Relaxed structures: CuInSiS4

In CuInSiS4, every Si atom was replaced by Ge or Sn. Each began in the structure of CuInSiS4, and the atoms and the lattice relaxed within its symmetry.

CuInSiS4 (I-4), relaxed in r2SCAN (our DFT code):
{"group": "I-4", "cell": {"a": 5.596, "c": 9.745}, "sites": [["Cu", "2a", 0, 0, 0], ["In", "2b", 0, 0, 0.5], ["S", "8g", 0.2166, 0.2547, 0.8626], ["Si", "2d", 0, 0.5, 0.75]]}

CuInSiS4 (I-4), relaxed in PBEsol (our DFT code):
{"group": "I-4", "cell": {"a": 5.532, "c": 9.682}, "sites": [["Cu", "2a", 0, 0, 0], ["In", "2b", 0, 0, 0.5], ["S", "8g", 0.2196, 0.2478, 0.8611], ["Si", "2d", 0, 0.5, 0.75]]}

CuInSiS4 (I-4), relaxed in LDA (VASP):
{"group": "I-4", "cell": {"a": 5.458, "c": 9.636}, "sites": [["Cu", "2a", 0, 0, 0], ["In", "2b", 0, 0, 0.5], ["S", "8g", 0.2223, 0.2444, 0.8602], ["Si", "2d", 0, 0.5, 0.75]]}

CuInSiS4 (I-4), relaxed in optB88-vdW (CP2K):
{"group": "I-4", "cell": {"a": 5.606, "c": 9.851}, "sites": [["Cu", "2a", 0, 0, 0], ["In", "2b", 0, 0, 0.5], ["S", "8g", 0.2204, 0.2509, 0.8587], ["Si", "2d", 0, 0.5, 0.75]]}

CuInGeS4 (I-4), relaxed in r2SCAN (our DFT code):
{"group": "I-4", "cell": {"a": 5.574, "c": 10.09}, "sites": [["Cu", "2a", 0, 0, 0], ["Ge", "2d", 0, 0.5, 0.75], ["In", "2b", 0, 0, 0.5], ["S", "8g", 0.2263, 0.2444, 0.8658]]}

CuInGeS4 (I-4), relaxed in LDA (VASP):
{"group": "I-4", "cell": {"a": 5.421, "c": 10.024}, "sites": [["Cu", "2a", 0, 0, 0], ["Ge", "2d", 0, 0.5, 0.75], ["In", "2b", 0, 0, 0.5], ["S", "8g", 0.232, 0.7659, 0.1362]]}

CuInGeS4 (I-4), relaxed in optB88-vdW (CP2K):
{"group": "I-4", "cell": {"a": 5.574, "c": 10.277}, "sites": [["Cu", "2a", 0, 0, 0], ["Ge", "2d", 0, 0.5, 0.75], ["In", "2b", 0, 0, 0.5], ["S", "8g", 0.2329, 0.2379, 0.8628]]}

CuInSnS4 (I-4), relaxed in PBEsol (our DFT code):
{"group": "I-4", "cell": {"a": 5.458, "c": 10.792}, "sites": [["Cu", "2a", 0, 0, 0], ["In", "2b", 0, 0, 0.5], ["S", "8g", 0.219, 0.7514, 0.1285], ["Sn", "2d", 0, 0.5, 0.75]]}

CuInSnS4 (I-4), relaxed in LDA (VASP):
{"group": "I-4", "cell": {"a": 5.377, "c": 10.716}, "sites": [["Cu", "2a", 0, 0, 0], ["In", "2b", 0, 0, 0.5], ["S", "8g", 0.2137, 0.7468, 0.1295], ["Sn", "2d", 0, 0.5, 0.75]]}

CuInSnS4 (I-4), relaxed in optB88-vdW (CP2K):
{"group": "I-4", "cell": {"a": 5.538, "c": 11.016}, "sites": [["Cu", "2a", 0, 0, 0], ["In", "2b", 0, 0, 0.5], ["S", "8g", 0.2196, 0.7477, 0.1301], ["Sn", "2d", 0, 0.5, 0.75]]}

CuInGeS4 (I-4), held on the lattice of CuInSiS4, relaxed in r2SCAN (our DFT code):
{"group": "I-4", "cell": {"a": 5.596, "c": 9.745}, "sites": [["Cu", "2a", 0, 0, 0], ["Ge", "2d", 0, 0.5, 0.75], ["In", "2b", 0, 0, 0.5], ["S", "8g", 0.2278, 0.2426, 0.8644]]}

CuInGeS4 (I-4), held on the lattice of CuInSiS4, relaxed in PBEsol (our DFT code):
{"group": "I-4", "cell": {"a": 5.532, "c": 9.682}, "sites": [["Cu", "2a", 0, 0, 0], ["Ge", "2d", 0, 0.5, 0.75], ["In", "2b", 0, 0, 0.5], ["S", "8g", 0.2316, 0.2351, 0.8628]]}

CuInGeS4 (I-4), held on the lattice of CuInSiS4, relaxed in LDA (VASP):
{"group": "I-4", "cell": {"a": 5.458, "c": 9.635}, "sites": [["Cu", "2a", 0, 0, 0], ["Ge", "2d", 0, 0.5, 0.75], ["In", "2b", 0, 0, 0.5], ["S", "8g", 0.2305, 0.7644, 0.138]]}

CuInGeS4 (I-4), held on the lattice of CuInSiS4, relaxed in optB88-vdW (CP2K):
{"group": "I-4", "cell": {"a": 5.607, "c": 9.848}, "sites": [["Cu", "2a", 0, 0, 0], ["Ge", "2d", 0, 0.5, 0.75], ["In", "2b", 0, 0, 0.5], ["S", "8g", 0.2343, 0.2363, 0.861]]}
